Relaxed structures from a DFT study of a Si dangling bond (backed by two Si and one O) near the interface of HfO2/SiO2 on Si(001)

They can include metastable forms and reference structures, such as a clean host or a free molecule. Learned potentials proposed many of the starting structures, and made any amorphous part.

A reaction's end (FH5Hf33O130Si122), relaxed in HSE06:
291
Lattice="10.8885 0 0 0 10.8885 0 1.0762 -0.3654 37.9438" pbc="T T T"
O 3.004 8.255 0.017
O 2.849 2.728 0.187
O 8.315 8.114 0.242
Si 4.028 3.849 0.314
Si 9.457 9.267 0.29
Si 1.583 1.739 0.442
Si 1.981 7.039 0.408
Si 7.199 6.973 0.518
Si 4.072 9.371 0.502
Si 7.509 1.804 0.603
Si 9.171 3.579 0.651
Si 0.229 8.146 1.575
Si 8.477 0.018 1.737
Si 2.805 0.066 1.651
Si 5.666 2.779 1.682
Si 3.02 5.457 1.743
Si 8.297 5.389 1.829
Si 5.635 8.184 1.779
Si 0.094 2.764 1.884
Si 4.264 1.381 3.005
Si 9.774 6.796 3.026
Si 1.518 9.529 3.028
Si 1.555 4.157 3.097
Si 7.03 9.575 3.073
Si 9.777 1.291 3.217
Si 6.915 4.104 3.185
Si 4.332 6.797 3.155
Si 5.622 0.028 4.405
Si 2.922 2.74 4.402
Si 2.906 8.189 4.408
Si 8.396 8.169 4.394
Si 8.343 2.707 4.457
Si 0.207 5.49 4.462
Si 0.248 10.836 4.52
Si 5.636 5.466 4.561
Si 1.599 1.374 5.81
Si 6.974 1.366 5.8
Si 4.242 4.082 5.826
Si 9.725 4.092 5.793
Si 1.56 6.847 5.802
Si 7.05 6.839 5.825
Si 4.278 9.544 5.783
Si 9.726 9.499 5.819
Si 8.354 0.001 7.131
Si 0.206 2.731 7.149
Si 2.945 0.02 7.177
Si 5.63 2.732 7.156
Si 2.901 5.476 7.153
Si 8.386 5.451 7.179
Si 5.654 8.194 7.155
Si 11.087 8.161 7.182
Si 4.307 1.382 8.54
Si 9.708 1.365 8.491
Si 1.553 4.119 8.507
Si 6.992 4.086 8.513
Si 4.286 6.813 8.508
Si 1.563 9.532 8.514
Si 7.02 9.551 8.519
Si 9.737 6.81 8.553
Si 11.049 -0.017 9.841
Si 2.947 2.79 9.849
Si 5.687 0.029 9.883
Si 8.34 2.711 9.865
Si 5.641 5.45 9.873
Si 11.091 5.447 9.899
Si 2.944 8.186 9.871
Si 8.36 8.181 9.89
Si 1.554 1.385 11.083
Si 9.676 4.089 11.207
Si 1.578 6.826 11.229
Si 6.98 6.821 11.232
Si 4.347 9.541 11.212
Si 7.019 1.364 11.3
Si 4.309 4.111 11.283
Si 9.699 9.542 11.277
Si 2.961 0.094 12.411
Si 11.053 2.659 12.44
Si 2.961 5.524 12.614
Si 8.331 5.469 12.582
Si 5.674 8.187 12.642
Si 11.103 8.18 12.586
Si 8.323 -0.035 12.705
Si 5.669 2.736 12.666
Si 1.523 4.048 13.712
Si 1.663 9.614 13.752
Si 4.271 1.319 13.939
Si 9.777 1.329 13.935
Si 9.723 6.824 13.937
Si 7.005 4.131 14.032
Si 4.249 6.926 14.06
Si 6.997 9.485 14.162
Si 2.615 2.528 15.071
Si 10.927 5.187 15.069
Si 0.554 0.193 15.167
Si 8.716 2.975 15.19
Si 3.275 8.784 15.225
Si 5.09 10.406 15.239
Si 5.849 5.774 15.322
Si 8.237 7.854 15.472
O 1.558 1.402 15.601
O 9.832 4.091 15.665
O 7.055 6.776 15.769
H 0.823 5.807 16.158
O 3.032 3.345 16.411
O 8.165 2.207 16.521
H 5.367 -0.055 16.64
O 11.203 10.263 16.569
O 5.118 5.414 16.731
O 2.493 8.674 16.694
O 8.907 8.109 16.958
Si 1.287 9.382 17.542
O 6.465 3.556 17.91
Si 7.855 2.736 18.017
Si 2.575 3.404 17.96
O 10.034 5.941 18.003
O 1.059 4.009 18.091
Si 5.307 4.658 18.136
Si 9.788 7.529 18.203
O 11.226 8.268 18.225
O 9.213 3.505 18.494
O 2.654 1.922 18.572
O 3.817 4.224 18.634
Si 10.492 4.521 18.656
O 1.963 10.283 18.702
O 7.461 1.522 18.981
O 5.935 5.579 19.31
Si 2.056 0.784 19.532
O 9.019 7.775 19.638
O 11.441 1.287 19.903
O 6.658 10.102 19.993
O 10.701 4.757 20.228
Si 7.526 0.571 20.27
O 9.118 0.281 20.469
Si 6.372 5.21 20.827
O 2.923 0.623 20.878
Si 10.383 1.055 21.074
O 7.811 4.557 21.111
Si 9.193 8.012 21.236
Hf 5.99 8.823 21.317
O 5.266 4.189 21.462
O 6.365 6.685 21.52
O 10.352 8.971 21.63
O 7.062 1.237 21.656
O 3.24 5.793 21.692
Hf 9.705 4.491 21.845
O 10.028 2.44 21.914
O 4.145 8.261 21.898
O 9.309 6.6 22.083
O 7.846 8.582 22.052
O 2.84 3.183 22.196
Si 3.876 4.403 22.22
O 1.551 7.737 22.172
O 11.038 0.307 22.354
Si 3.011 7.223 22.393
O 5.409 10.288 22.597
Hf 3.127 1.07 22.792
Hf 0.692 9.267 23.148
O 11.268 4.834 23.169
Hf 7.571 6.664 23.343
O 2.589 9.993 23.299
Hf 6.571 0.879 23.545
O 4.881 1.967 23.592
O 1.578 1.851 23.743
O 6.463 5.042 23.849
O 3.831 4.635 23.874
Hf 10.429 1.576 23.97
O 8.399 2.016 24.022
O 8.846 4.896 23.964
O 3.343 7.245 24.064
O 5.874 7.639 24.063
Hf 4.437 9.227 24.147
Hf 1.834 3.861 24.2
O 11.453 7.86 24.68
Hf 10.416 6.064 24.75
O 8.718 7.468 24.803
O 10.632 10.644 24.753
O 6.214 10.186 24.914
Hf 7.49 3.639 25.037
Hf 5.036 5.951 25.013
O 3.707 0.361 25.088
O 10.997 3.094 25.281
O 6.566 1.71 25.546
O 1.368 5.516 25.475
Hf 4.529 2.22 25.726
O 2.706 3.038 25.915
O 5.576 4.039 25.954
Hf 2.15 7.347 26.03
O 3.702 8.805 26.044
O 6.689 6.301 26.355
O 3.748 6.058 26.53
O 8.604 9.793 26.542
O 9.78 6.027 26.627
Hf 6.823 -0.216 26.774
Hf 8.296 7.607 26.806
Hf 10.523 10.459 26.807
O 1.453 0.802 26.879
O 7.976 3.785 26.933
O 1.276 9.151 26.891
Hf 3.016 10.5 26.931
O 9.923 1.486 27.064
Hf 0.933 2.741 27.186
O 4.683 0.933 27.368
O 6.495 8.858 27.587
Hf 6.504 4.951 27.925
O 9.97 7.959 28.044
O 1.936 6.93 28.083
O 7.252 1.169 28.202
O 10.378 3.944 28.223
O 2.234 3.82 28.343
Hf 8.864 2.529 28.397
O 4.902 3.716 28.499
Hf 3.376 5.501 28.515
O 8.023 6.2 28.57
Hf 9.956 5.889 28.772
O 5.213 6.436 28.873
O 2.781 9.733 28.891
O 10.619 10.356 28.885
Hf 0.831 8.539 28.992
Hf 5.586 1.905 29.226
O 0.917 1.902 29.372
O 7.293 3.493 29.434
Hf 5.765 8.376 29.422
O 5.394 10.523 29.673
O 3.719 1.537 29.922
O 11.075 6.966 30.131
Hf 2.35 3.006 30.228
O 9.264 1.897 30.284
O 2.891 5.142 30.398
O 7.395 8.269 30.378
Hf 3.594 10.397 30.549
Hf 10.887 0.518 30.595
O 9.542 4.676 30.788
O 0.917 9.395 30.894
O 4.435 8.534 30.951
O 5.854 2.501 31.27
Hf 7.929 3.26 31.419
O 1.921 0.901 31.622
O 1.068 3.724 31.689
Si 7.739 8.43 31.946
Si 10.59 4.531 31.998
O 3.52 3.425 32.078
O 7.062 4.925 32.119
O 9.2 7.878 32.194
Hf 11.19 7.9 32.162
O 9.888 0.117 32.295
O 2.416 7.255 32.297
O 7.478 9.967 32.359
Si 4.823 2.614 32.532
Hf 2.532 5.232 32.481
O 11.253 5.849 32.636
O 7.828 1.727 32.654
O 6.548 7.592 32.75
O 3.153 9.868 32.703
O 4.227 1.137 32.891
Si 8.425 0.269 32.952
Si 2.712 0.505 33.008
O 4.738 6.001 32.988
Hf 4.076 8.011 33.022
O 9.789 3.624 33.114
Si 6.388 5.963 33.117
O 5.42 3.312 33.877
O 11.183 8.728 33.966
H 5.597 9.624 34.159
O 1.904 0.809 34.335
O 2.436 5.223 34.445
O 7.186 5.86 34.536
O 8.276 0.092 34.574
H 5.191 9.366 34.741
Si 9.99 3.461 34.77
O 3.396 7.639 34.859
O 11.51 2.907 35.13
O 8.797 2.527 35.283
O 9.627 4.927 35.33
O 9.25 7.477 35.279
O 3.486 2.53 35.371
Si 5.11 2.794 35.405
Si 10.746 8.146 35.393
O 6.212 1.586 35.545
Si 1.95 1.966 35.478
Si 8.477 6.074 35.507
Si 2.429 6.469 35.467
Si 7.822 1.262 35.589
O 11.811 6.989 35.761
O 10.797 9.22 36.642
O 5.426 3.793 36.657
O 1.859 1.266 36.937
O 2.856 5.908 36.935
O 7.851 6.007 37.004
O 8.172 0.817 37.089
F 5.818 9.601 37.12
H 10.723 3.631 37.262
